Relaxed structures from a DFT study of Al on Si's site next to B on Si's site in SiO2 (P3221)

They can include metastable forms, forms that only their symmetry keeps from distorting, and reference structures, such as a clean host or a free molecule. Many lattices were held, and may come from another functional. Learned potentials proposed many of the starting structures, and made any amorphous part.

A supercell with the defect (1 Al, 1 B, 96 O and 46 Si atoms, charge -1, net moment 1 μB), relaxed in HSE06:
144
Lattice="-12.2981 4.2602 0 -2.4596 -12.7805 0 7.3788 4.2602 10.8321" pbc="T T T"
Si -8.549 -6.297 0.034
Si -6.084 -1.981 0.032
O -4.633 -10.288 0.646
O -12.003 -5.985 0.604
O -12.009 2.442 0.631
O -7.086 2.497 0.632
O -7.091 -6.072 0.674
O -2.177 -5.978 0.675
O -9.546 -1.755 0.655
O -4.632 -1.731 0.68
O -2.173 -10.965 1.105
O -4.618 -6.8 1.13
O -2.175 -2.526 1.123
O -4.626 1.744 1.143
O -9.564 -6.736 1.204
O -12.008 -2.464 1.169
O -7.092 -2.503 1.176
O -9.544 1.762 1.159
Si -3.61 -10.756 1.799
Si -6.056 -6.566 1.808
Si -11.042 -6.493 1.796
Si -1.16 -6.481 1.817
Si -3.603 -2.25 1.808
Si -8.546 -2.249 1.823
Si -10.994 2.009 1.814
Si -6.083 1.974 1.787
O -11.589 -7.864 2.412
O -4.127 -3.631 2.449
O -6.577 0.57 2.385
O -6.562 -7.943 2.471
O -1.665 -7.864 2.466
O -9.076 -3.633 2.458
O -11.49 0.625 2.474
O -1.669 0.667 2.494
O -3.536 -9.623 2.941
O -6.002 3.092 2.949
O -10.983 -5.366 2.951
O -5.958 -5.439 2.959
O -1.084 -5.368 2.982
O -8.461 -1.14 2.982
O -3.488 -1.139 2.969
O 1.361 -1.118 2.954
Si -7.527 -8.559 3.613
Si -2.611 -8.494 3.608
Si -10.02 -4.258 3.608
Si -5.049 -4.278 3.601
Si -0.135 -4.241 3.631
Si -7.493 0.004 3.602
Si -2.599 0.02 3.649
Si -10.012 4.297 3.625
O -8.458 -7.393 4.221
O -3.565 -7.365 4.244
O 1.288 1.19 4.189
O -6.008 -3.172 4.255
O -10.939 -3.116 4.27
O -1.061 -3.093 4.27
O -3.572 1.107 4.325
O -8.323 1.163 4.271
O -6.506 -0.661 4.696
O -1.703 -9.11 4.789
O -9.095 -4.912 4.755
O -4.102 -4.872 4.766
O 0.776 -4.881 4.796
O -1.656 -0.607 4.8
O -4.175 3.598 4.794
O -9.084 3.786 4.801
Si -8.567 -6.293 5.392
Si -3.625 -6.262 5.417
Si 1.3 -6.26 5.433
Si -6.048 -2.023 5.39
Si -1.125 -1.985 5.443
Si 1.25 2.258 5.393
Si -3.719 2.219 5.503
Al -8.521 2.325 5.499
O -4.59 -1.813 6.04
O -2.173 -6.052 6.074
O -7.127 -6.025 6.063
O -9.542 -1.767 6.063
O 0.32 -1.744 6.093
O -2.25 2.488 6.128
O 2.703 2.475 6.052
O -6.857 2.609 6.225
O -7.069 -2.497 6.543
O 0.237 1.763 6.547
O -7.127 5.97 6.529
O 0.294 -6.761 6.593
O -4.654 -6.748 6.557
O -2.136 -2.51 6.59
O -4.718 1.739 6.65
O 2.777 -2.475 6.769
Si -6.109 -6.525 7.21
Si -1.166 -6.542 7.233
Si -3.6 -2.287 7.217
Si -8.503 -2.214 7.213
Si -1.199 1.991 7.236
Si 3.728 1.98 7.191
Si 1.305 -2.241 7.287
B -5.972 1.976 7.308
O -6.535 0.752 7.783
O -4.153 4.869 7.839
O -1.678 -7.927 7.875
O -4.124 -3.669 7.859
O -9.013 -3.583 7.895
O 0.697 -3.61 7.896
O -1.68 0.603 7.892
O 3.21 0.626 7.888
O 3.908 -5.313 8.314
O -5.984 3.01 8.316
O 3.857 3.14 8.308
O -6.023 -5.402 8.368
O -1.115 -5.431 8.399
O -3.54 -1.176 8.385
O -1.087 3.101 8.405
O 1.283 -1.107 8.454
Si -7.439 0.109 8.922
Si 2.34 -8.534 9
Si -5.079 -4.268 9.014
Si -0.188 -4.284 9.047
Si -2.608 -0.04 9.042
Si -5.087 4.168 8.957
Si -0.159 4.249 9.04
Si 2.276 0.006 9.052
O -6.002 -3.113 9.648
O 1.394 -7.428 9.686
O -1.142 -3.196 9.749
O 3.89 -3.089 9.658
O -3.536 1.074 9.726
O 1.377 1.176 9.696
O -6.014 5.302 9.653
O -1.096 5.399 9.664
O -6.54 -0.58 10.094
O -4.118 3.592 10.121
O 5.728 3.564 10.127
O -4.155 -4.891 10.18
O 0.785 -4.919 10.165
O -1.653 -0.667 10.181
O 3.216 -0.612 10.209
O 0.77 3.656 10.216
Si 1.304 -6.289 10.824
Si -6.077 -1.956 10.775
Si 3.77 -1.995 10.821
Si -3.615 2.243 10.829
Si 6.228 2.183 10.791
Si -1.166 6.516 10.829
